Relaxed surfaces of Al11As7Te6 (F-43m)

Miller indices refer to the conventional cell with roughly a = 17.1 Å. A slab's termination, or an adsorbate's site, needn't be the most stable one. Unless it was free, the lattice is the bulk crystal's, which may come from another functional.

A (110) slab (44 Al, 28 As and 24 Te atoms), relaxed in r2SCAN with the first 34 atoms held:
96
Lattice="12.2748 0 0 0 17.3592 0 0 0 24.7822" pbc="T T F"
Al 2.149 1.52 11.161
Al 10.126 1.52 11.161
As 0 5.659 11.188
Al 6.137 1.417 11.327
Te 4.199 5.89 11.329
Te 8.076 5.89 11.329
Te 4.131 11.469 11.261
Te 8.144 11.469 11.261
Al 2.003 13.019 11.326
Al 10.271 13.019 11.326
As 4.104 0 11.356
As 8.171 0 11.356
As 0 11.559 11.388
Al 1.839 7.16 11.471
Al 10.436 7.16 11.471
Al 6.137 13.239 11.472
Te 0 17.311 11.515
Al 0 4.559 13.31
Te 6.137 8.631 13.267
Al 4.299 15.839 13.311
Al 7.976 15.839 13.311
As 6.137 2.879 13.394
As 2.034 8.68 13.426
As 10.241 8.68 13.426
Te 2.007 2.79 13.522
Te 10.268 2.79 13.522
Al 4.134 4.34 13.456
Al 8.141 4.34 13.456
Al 0 10.097 13.455
Te 1.938 14.57 13.453
Te 10.337 14.57 13.453
Al 3.988 10.2 13.621
Al 8.286 10.2 13.621
As 6.137 14.339 13.594
As 0 6.028 6.117
Te 4.054 11.991 6.457
Te 8.221 11.991 6.457
Te 4.111 5.701 7.13
Te 8.163 5.701 7.13
As 4.134 17.2 7.122
As 8.141 17.2 7.122
Te 0 17.293 7.105
As 0 11.46 7.159
Al 1.741 6.65 7.474
Al 10.533 6.65 7.474
Al 6.137 13.006 7.526
Al 1.953 12.765 7.688
Al 10.322 12.765 7.688
Al 6.137 1.03 7.838
Al 2.302 1.192 7.907
Al 9.973 1.192 7.907
Al 3.999 4.2 9.203
Al 8.276 4.2 9.203
As 1.855 3.034 9.302
As 10.42 3.034 9.302
Te 2.166 8.649 9.255
Te 10.109 8.649 9.255
Al 0 10.173 9.294
Al 0 15.836 9.329
Al 4.115 16.001 9.274
Al 8.16 16.001 9.274
As 6.137 2.912 9.355
As 2.082 14.517 9.356
As 6.137 14.55 9.379
As 10.192 14.517 9.356
As 4.055 5.837 15.426
As 8.22 5.837 15.426
As 0 5.87 15.403
As 0 11.591 15.427
Al 6.137 1.493 15.488
Al 6.137 7.157 15.453
Al 2.022 7.321 15.509
Al 10.252 7.321 15.509
As 4.283 11.713 15.48
As 7.992 11.713 15.48
Te 3.972 17.328 15.527
Te 8.303 17.328 15.527
Al 2.138 12.879 15.579
Al 10.137 12.879 15.579
Al 0 9.71 16.944
Al 3.835 9.872 16.875
Al 8.439 9.872 16.875
Al 4.185 4.086 17.094
Al 8.09 4.086 17.094
Al 0 4.326 17.256
Al 4.396 15.329 17.308
Al 7.879 15.329 17.308
As 6.137 2.78 17.623
As 2.003 8.52 17.66
As 10.271 8.52 17.66
Te 6.137 8.613 17.677
Te 2.026 14.38 17.652
Te 10.249 14.38 17.652
Te 2.084 3.312 18.325
Te 10.191 3.312 18.325
As 6.137 14.707 18.665

A (331) slab (66 Al, 42 As and 36 Te atoms), relaxed in r2SCAN with the first 48 atoms held:
144
Lattice="12.2748 0 0 6.1374 26.7523 0 0 0 25.424" pbc="T T F"
Al 10.436 24.78 11.112
Al 14.114 24.78 11.112
Al 6.137 6.982 11.21
Al 2.005 7.068 11.189
Al 10.27 7.068 11.189
Al 4.299 15.91 11.313
Al 7.976 15.91 11.313
As 6.137 14.384 11.382
As 4.072 5.646 11.525
As 8.203 5.646 11.525
As 12.275 5.649 11.524
Te 10.337 14.641 11.466
Te 14.213 14.641 11.466
Te 8.076 23.577 11.542
Te 16.474 23.577 11.542
As 12.275 23.384 11.732
Al 3.988 10.349 12.305
Al 8.286 10.349 12.305
Al 6.137 1.466 12.51
Al 12.275 10.288 12.49
Al 6.137 19.224 12.57
Te 12.275 17.754 12.724
Al 10.126 19.362 12.708
Al 14.424 19.362 12.708
Te 3.945 0.047 12.844
Te 8.33 0.047 12.844
As 10.241 8.915 12.844
As 14.308 8.915 12.844
As 4.104 17.838 12.867
As 8.171 17.838 12.867
Te 6.137 8.904 13.009
Al 6.137 13.8 13.7
Al 4.134 4.684 13.81
Al 8.141 4.684 13.81
Al 12.275 4.931 13.902
Al 10.271 13.621 13.892
Al 14.278 13.621 13.892
Al 8.287 22.315 13.901
Al 16.263 22.315 13.901
Te 2.007 3.16 14.102
Te 10.268 3.16 14.102
As 6.137 3.276 14.206
As 12.275 12.185 14.167
As 6.137 21.104 14.187
As 10.409 21.244 14.154
As 14.141 21.244 14.154
Te 4.131 12.127 14.311
Te 8.144 12.127 14.311
As 6.137 13.468 6.337
Te 6.137 26.478 7.134
As 12.275 4.508 7.385
Te 4.135 4.601 7.378
Te 8.14 4.601 7.378
Te 10.254 13.493 7.378
Te 14.296 13.493 7.378
As 12.275 22.379 7.44
Al 4.415 14.416 7.513
Al 7.86 14.416 7.513
As 8.164 22.563 7.516
As 16.385 22.563 7.516
Al 6.137 23.9 7.726
Al 1.953 5.773 7.807
Al 10.322 5.773 7.807
Al 10.296 23.688 7.883
Al 14.254 23.688 7.883
Al 2.365 0.925 7.965
Al 9.91 0.925 7.965
Te 6.137 7.842 8.615
Te 3.942 16.807 8.731
Te 8.333 16.807 8.731
As 2.045 8.003 8.807
As 10.23 8.003 8.807
As 10.148 25.91 8.848
As 14.401 25.91 8.848
Al 6.137 0.227 9.078
Al 12.275 9.257 9.142
Al 6.137 18.092 9.083
Al 4.051 9.38 9.166
Al 8.224 9.38 9.166
Al 12.275 3.871 9.789
Al 10.132 12.571 9.772
Al 14.417 12.571 9.772
Al 8.169 21.607 9.767
Al 16.381 21.607 9.767
Al 4.093 3.792 9.875
Al 8.181 3.792 9.875
Al 12.275 21.82 9.876
Te 10.26 20.032 10.082
Te 14.29 20.032 10.082
As 6.137 2.4 10.178
As 12.275 11.354 10.227
As 4.289 11.466 10.159
As 7.986 11.466 10.159
As 6.137 20.209 10.228
Te 1.988 2.232 10.352
Te 10.287 2.232 10.352
Al 12.275 16.802 15.188
Al 4.125 17.029 15.23
Al 8.15 17.029 15.23
Al 1.878 8.002 15.273
Al 10.397 8.002 15.273
As 12.275 24.513 15.254
Te 4.248 6.76 15.443
Te 8.027 6.76 15.443
As 10.178 15.528 15.436
As 14.372 15.528 15.436
As 6.137 15.567 15.408
Te 8.058 24.575 15.434
Te 16.492 24.575 15.434
Al 10.387 26.023 15.47
Al 14.163 26.023 15.47
As 12.275 6.479 15.732
Al 10.012 20.008 16.222
Al 14.537 20.008 16.222
Al 12.275 11.237 16.541
Al 6.137 19.974 16.46
Al 6.137 2.278 16.643
Al 2.096 2.466 16.769
Al 10.179 2.466 16.769
Te 10.08 9.915 16.947
Te 14.47 9.915 16.947
As 8.156 18.66 17.007
Te 12.275 18.686 17.007
As 16.393 18.66 17.007
As 4.08 1.025 17.084
As 8.195 1.025 17.084
Al 12.275 23.197 17.16
Te 12.275 0.998 17.258
Al 4.14 5.01 17.448
Al 8.135 5.01 17.448
Al 7.991 22.9 17.364
Al 16.558 22.9 17.364
Al 10.325 14.186 17.456
Al 14.224 14.186 17.456
Al 6.137 14.496 17.57
As 1.84 4.656 17.852
As 10.435 4.656 17.852
As 12.275 13.058 18.274
As 6.137 21.758 18.305
Te 10.244 21.941 18.291
Te 14.306 21.941 18.291
As 6.137 4.081 18.373
Te 4.057 13.749 18.838
Te 8.218 13.749 18.838

A (100) slab (44 Al, 28 As and 24 Te atoms), relaxed in r2SCAN with the first 51 atoms held:
96
Lattice="12.2748 0 0 0 12.2748 0 0 0 31.5301" pbc="T T F"
As 0 0 11.427
As 0 4.072 11.424
As 0 8.203 11.424
Te 4.131 4.199 11.513
Te 8.144 4.199 11.513
Te 4.131 8.076 11.513
Te 8.144 8.076 11.513
Al 3.988 1.839 12.783
Al 8.286 1.839 12.783
Al 0 6.137 12.796
Al 3.988 10.436 12.783
Al 8.286 10.436 12.783
Al 0 2.005 12.886
Al 0 10.27 12.886
As 2.034 2.034 14.303
As 10.241 2.034 14.303
Te 2.192 6.137 14.254
Te 10.082 6.137 14.254
As 2.034 10.241 14.303
As 10.241 10.241 14.303
Te 6.137 2.192 14.352
Te 6.137 10.082 14.352
Al 2.005 0 15.72
Al 10.27 0 15.72
Al 6.137 0 15.81
Al 1.839 3.988 15.823
Al 10.436 3.988 15.823
Al 1.839 8.286 15.823
Al 10.436 8.286 15.823
Te 4.199 4.131 17.093
Te 8.076 4.131 17.093
Te 4.199 8.144 17.093
Te 8.076 8.144 17.093
As 0 0 17.179
As 4.072 0 17.182
As 8.203 0 17.182
As 0 4.272 17.323
As 0 8.003 17.323
Al 0 2.15 18.424
Al 0 10.125 18.424
Al 4.134 2.003 18.643
Al 8.141 2.003 18.643
Al 4.134 10.271 18.643
Al 8.141 10.271 18.643
Al 3.988 6.137 18.862
Al 8.287 6.137 18.862
As 1.866 6.137 19.962
As 10.409 6.137 19.962
As 6.137 2.066 20.104
As 6.137 6.137 20.107
As 6.137 10.209 20.104
As 6.137 2.774 7.749
As 6.137 9.501 7.749
As 6.137 6.137 8.323
Al 4.48 1.242 8.383
Al 7.795 1.242 8.383
Te 1.957 2.067 8.375
Te 10.318 2.067 8.375
As 2.331 6.137 8.424
As 9.944 6.137 8.424
Te 1.957 10.208 8.375
Te 10.318 10.208 8.375
Al 4.48 11.033 8.383
Al 7.795 11.033 8.383
Al 0 6.137 8.497
Al 6.137 4.242 9.691
Al 6.137 8.033 9.691
Al 2.023 4.208 9.976
Al 10.252 4.208 9.976
Al 2.023 8.067 9.976
Al 10.252 8.067 9.976
Al 1.987 0 10.074
Al 10.288 0 10.074
As 4.155 0 11.195
As 8.12 0 11.195
Te 1.995 1.872 20.161
Te 10.279 1.872 20.161
Te 1.995 10.403 20.161
Te 10.279 10.403 20.161
Al 6.137 0 21.388
Al 2.065 4.156 21.506
Al 10.21 4.156 21.506
Al 2.065 8.119 21.506
Al 10.21 8.119 21.506
Al 6.137 3.994 21.635
Al 6.137 8.281 21.635
Al 3.977 6.137 22.056
Al 8.298 6.137 22.056
As 4.074 3.965 22.978
As 8.201 3.965 22.978
As 4.074 8.309 22.978
As 8.201 8.309 22.978
Te 0 4.183 23.115
Te 0 8.092 23.115
Te 4.768 0 23.588
Te 7.507 0 23.588

A (111) slab (44 Al, 28 As and 24 Te atoms), relaxed in r2SCAN with the first 42 atoms held:
96
Lattice="12.2748 0 0 -6.1374 10.6303 0 0 0 31.969" pbc="T T F"
Te 2.007 1.159 11.403
Te 10.268 1.159 11.403
Te 6.137 8.313 11.403
Al 6.137 1.23 13.726
Al 4.134 4.7 13.726
Al 8.141 4.7 13.726
Al 0 4.964 13.719
Al -1.839 8.149 13.719
Al 1.839 8.149 13.719
Te 3.945 0.04 14.568
Te 8.33 0.04 14.568
Te 2.007 3.397 14.568
Te 10.268 3.397 14.568
As 6.137 3.543 14.621
Te 4.199 7.194 14.568
Te 8.076 7.194 14.568
As 0 7.087 14.817
Al 4.299 0 17.229
Al 7.976 0 17.229
Al 6.137 3.543 17.152
Al -2.149 3.723 17.229
Al 2.149 3.723 17.229
Al -3.988 6.908 17.229
Al 3.988 6.908 17.229
Te 0 2.238 17.845
Te -4.199 9.511 17.845
Te 4.199 9.511 17.845
As 4.104 2.369 17.947
As 8.171 2.369 17.947
As 6.137 5.892 17.947
As -1.866 6.01 17.864
As 1.866 6.01 17.864
As 0 9.241 17.864
Al -2.149 5.846 20.231
Al 2.149 5.846 20.231
Al 0 9.568 20.231
Al 4.133 2.386 20.426
Al 8.142 2.386 20.426
Al 6.137 5.858 20.426
Al 0 2.313 20.477
Al -4.134 9.474 20.477
Al 4.134 9.474 20.477
Al 0 7.087 6.384
As 0 2.126 7.759
Te 4.208 2.429 7.804
Te 8.067 2.429 7.804
Te 6.137 5.772 7.804
As -4.296 9.567 7.759
As 4.296 9.567 7.759
As -1.895 5.993 7.889
As 1.895 5.993 7.889
As 0 9.275 7.889
Al -1.853 3.605 7.95
Al 1.853 3.605 7.95
Al -3.942 7.223 7.95
Al 3.942 7.223 7.95
Al -2.089 10.432 7.95
Al 2.089 10.432 7.95
Al 0 2.47 10.21
Al -3.998 9.395 10.21
Al 3.998 9.395 10.21
Al -1.997 5.934 10.387
Al 1.997 5.934 10.387
Al 0 9.392 10.387
Al 4.165 2.404 10.503
Al 8.11 2.404 10.503
Al 6.137 5.822 10.503
As 6.137 1.138 11.245
As 0 4.734 11.226
As 4.054 4.746 11.245
As 8.221 4.746 11.245
As -2.037 8.263 11.226
As 2.037 8.263 11.226
As 2.075 1.198 21.188
As 6.137 1.191 21.246
As 10.2 1.198 21.188
As 4.1 4.719 21.246
As 8.174 4.719 21.246
As 6.137 8.235 21.188
Te 0 4.756 21.477
Te -2.018 8.252 21.477
Te 2.018 8.252 21.477
Al 1.879 1.085 23.635
Al 10.396 1.085 23.635
Al 6.137 8.461 23.635
Al 6.137 1.375 23.725
Al 4.259 4.628 23.725
Al 8.016 4.628 23.725
As 0 0 24.686
As 6.137 3.543 24.802
Te 4.035 0.3 24.922
Te 8.24 0.3 24.922
Te 2.277 3.344 24.922
Te 9.998 3.344 24.922
Te 4.38 6.986 24.922
Te 7.895 6.986 24.922
